Relaxed crystal structures

CsNbTeO6 (Imma), relaxed in r2SCAN:
{"group": "Imma", "cell": {"a": 7.368, "b": 7.242, "c": 10.351}, "sites": [["Cs", "4e", 0, 0.25, 0.6212], ["Te", "4a", 0, 0, 0], ["Nb", "4c", 0.25, 0.25, 0.25], ["O", "4e", 0, 0.25, 0.9303], ["O", "4e", 0, 0.25, 0.3122], ["O", "16j", 0.1851, 0.0563, 0.122]]}

KNbTeO6 (Ima2), relaxed in PBEsol:
{"group": "Ima2", "cell": {"a": 7.239, "b": 10.214, "c": 7.429}, "sites": [["K", "4b", 0.25, 0.6356, 0.052], ["Te", "4a", 0, 0, -0.0343], ["Nb", "4b", 0.25, 0.2407, 0.2376], ["O", "4b", 0.25, 0.9247, -0.04], ["O", "4b", 0.25, 0.3158, -0.0286], ["O", "8c", 0.055, 0.1229, 0.1514], ["O", "8c", 0.0563, 0.1232, 0.7798]]}

TlNbTeO6 (Ima2), relaxed in r2SCAN:
{"group": "Ima2", "cell": {"a": 7.218, "b": 10.221, "c": 7.446}, "sites": [["Tl", "4b", 0.25, 0.6224, 0.03], ["Te", "4a", 0, 0, -0.0445], ["Nb", "4b", 0.25, 0.239, 0.2291], ["O", "4b", 0.25, 0.9283, -0.0499], ["O", "4b", 0.25, 0.3182, -0.0395], ["O", "8c", 0.0554, 0.1226, 0.1388], ["O", "8c", 0.056, 0.1229, 0.7712]]}
